Relaxed structures from a DFT study of OBO adsorbed on Ir(111)

They can include metastable forms and reference structures, such as a clean host or a free molecule. Learned potentials proposed many of the starting structures, and made any amorphous part.

A slab (BIr96O2), relaxed in rev-vdW-DF2 with the first 64 atoms held:
99
Lattice="10.9144 0 0 -5.4572 9.4522 0 0 0 27.5" pbc="T T F"
Ir 1.364 0.788 6
Ir 4.093 0.788 6
Ir 6.822 0.788 6
Ir 9.55 0.788 6
Ir 0 3.151 6
Ir 2.729 3.151 6
Ir 5.457 3.151 6
Ir 8.186 3.151 6
Ir -1.364 5.514 6
Ir 1.364 5.514 6
Ir 4.093 5.514 6
Ir 6.822 5.514 6
Ir -2.729 7.877 6
Ir 0 7.877 6
Ir 2.729 7.877 6
Ir 5.457 7.877 6
Ir 0 0 8.228
Ir 2.729 0 8.228
Ir 5.457 0 8.228
Ir 8.186 0 8.228
Ir -1.364 2.363 8.228
Ir 1.364 2.363 8.228
Ir 4.093 2.363 8.228
Ir 6.822 2.363 8.228
Ir -2.729 4.726 8.228
Ir 0 4.726 8.228
Ir 2.729 4.726 8.228
Ir 5.457 4.726 8.228
Ir -4.093 7.089 8.228
Ir -1.364 7.089 8.228
Ir 1.364 7.089 8.228
Ir 4.093 7.089 8.228
Ir 0 1.575 10.456
Ir 2.729 1.575 10.456
Ir 5.457 1.575 10.456
Ir 8.186 1.575 10.456
Ir -1.364 3.938 10.456
Ir 1.364 3.938 10.456
Ir 4.093 3.938 10.456
Ir 6.822 3.938 10.456
Ir -2.729 6.301 10.456
Ir 0 6.301 10.456
Ir 2.729 6.301 10.456
Ir 5.457 6.301 10.456
Ir -4.093 8.665 10.456
Ir -1.364 8.665 10.456
Ir 1.364 8.665 10.456
Ir 4.093 8.665 10.456
Ir 1.364 0.788 12.684
Ir 4.093 0.788 12.684
Ir 6.822 0.788 12.684
Ir 9.55 0.788 12.684
Ir 0 3.151 12.684
Ir 2.729 3.151 12.684
Ir 5.457 3.151 12.684
Ir 8.186 3.151 12.684
Ir -1.364 5.514 12.684
Ir 1.364 5.514 12.684
Ir 4.093 5.514 12.684
Ir 6.822 5.514 12.684
Ir -2.729 7.877 12.684
Ir 0 7.877 12.684
Ir 2.729 7.877 12.684
Ir 5.457 7.877 12.684
Ir -1.355 2.363 14.891
Ir 1.37 2.36 14.898
Ir 4.101 2.358 14.896
Ir 6.827 2.357 14.895
Ir -2.718 4.726 14.892
Ir 0.005 4.739 14.923
Ir 2.734 4.726 14.898
Ir 5.462 4.722 14.896
Ir -4.085 7.088 14.892
Ir -1.354 7.089 14.937
Ir 1.355 7.079 14.925
Ir 4.096 7.086 14.895
Ir -2.711 9.44 14.926
Ir -0.006 9.437 14.926
Ir 2.732 9.446 14.887
Ir -5.449 9.45 14.893
Ir 0.011 1.569 17.078
Ir 2.736 1.587 17.076
Ir 5.482 1.59 17.076
Ir 8.203 1.569 17.079
Ir -1.363 3.915 17.073
Ir 1.39 3.912 17.076
Ir 4.109 3.931 17.082
Ir 6.836 3.928 17.081
Ir -2.761 6.269 17.072
Ir 2.771 6.292 17.079
Ir 5.472 6.292 17.079
Ir -4.104 8.654 17.076
Ir 1.419 8.679 17.067
Ir 4.109 8.659 17.077
Ir 0.041 6.258 17.151
Ir -1.369 8.695 17.152
B -0.657 7.474 19.207
O -0.005 6.366 19.304
O -1.3 8.589 19.304

A slab (BIr96O2), relaxed in rev-vdW-DF2 with the first 64 atoms held:
99
Lattice="10.9144 0 0 -5.4572 9.4522 0 0 0 27.5" pbc="T T F"
Ir 1.364 0.788 6
Ir 4.093 0.788 6
Ir 6.822 0.788 6
Ir 9.55 0.788 6
Ir 0 3.151 6
Ir 2.729 3.151 6
Ir 5.457 3.151 6
Ir 8.186 3.151 6
Ir -1.364 5.514 6
Ir 1.364 5.514 6
Ir 4.093 5.514 6
Ir 6.822 5.514 6
Ir -2.729 7.877 6
Ir 0 7.877 6
Ir 2.729 7.877 6
Ir 5.457 7.877 6
Ir 0 0 8.228
Ir 2.729 0 8.228
Ir 5.457 0 8.228
Ir 8.186 0 8.228
Ir -1.364 2.363 8.228
Ir 1.364 2.363 8.228
Ir 4.093 2.363 8.228
Ir 6.822 2.363 8.228
Ir -2.729 4.726 8.228
Ir 0 4.726 8.228
Ir 2.729 4.726 8.228
Ir 5.457 4.726 8.228
Ir -4.093 7.089 8.228
Ir -1.364 7.089 8.228
Ir 1.364 7.089 8.228
Ir 4.093 7.089 8.228
Ir 0 1.575 10.456
Ir 2.729 1.575 10.456
Ir 5.457 1.575 10.456
Ir 8.186 1.575 10.456
Ir -1.364 3.938 10.456
Ir 1.364 3.938 10.456
Ir 4.093 3.938 10.456
Ir 6.822 3.938 10.456
Ir -2.729 6.301 10.456
Ir 0 6.301 10.456
Ir 2.729 6.301 10.456
Ir 5.457 6.301 10.456
Ir -4.093 8.665 10.456
Ir -1.364 8.665 10.456
Ir 1.364 8.665 10.456
Ir 4.093 8.665 10.456
Ir 1.364 0.788 12.684
Ir 4.093 0.788 12.684
Ir 6.822 0.788 12.684
Ir 9.55 0.788 12.684
Ir 0 3.151 12.684
Ir 2.729 3.151 12.684
Ir 5.457 3.151 12.684
Ir 8.186 3.151 12.684
Ir -1.364 5.514 12.684
Ir 1.364 5.514 12.684
Ir 4.093 5.514 12.684
Ir 6.822 5.514 12.684
Ir -2.729 7.877 12.684
Ir 0 7.877 12.684
Ir 2.729 7.877 12.684
Ir 5.457 7.877 12.684
Ir -1.36 2.361 14.893
Ir 1.366 2.363 14.892
Ir 4.097 2.36 14.896
Ir 6.824 2.358 14.897
Ir -2.723 4.726 14.897
Ir 0.008 4.739 14.924
Ir 2.729 4.726 14.893
Ir 5.462 4.723 14.896
Ir -4.088 7.087 14.896
Ir -1.345 7.08 14.924
Ir 1.364 7.089 14.937
Ir 4.093 7.089 14.893
Ir -2.722 9.448 14.891
Ir 0.017 9.44 14.924
Ir 2.721 9.439 14.924
Ir -5.456 9.451 14.892
Ir 0.01 1.57 17.076
Ir 2.736 1.57 17.078
Ir 5.459 1.593 17.079
Ir 8.204 1.586 17.076
Ir -1.365 3.917 17.076
Ir 1.389 3.912 17.075
Ir 4.104 3.93 17.081
Ir 6.834 3.931 17.08
Ir -2.743 6.291 17.079
Ir -0.013 6.264 17.145
Ir 2.788 6.267 17.072
Ir 5.47 6.296 17.081
Ir -4.085 8.66 17.078
Ir -1.394 8.682 17.07
Ir 1.39 8.694 17.145
Ir 4.128 8.657 17.075
B 0.701 7.472 19.22
O 0.054 6.361 19.304
O 1.336 8.589 19.304
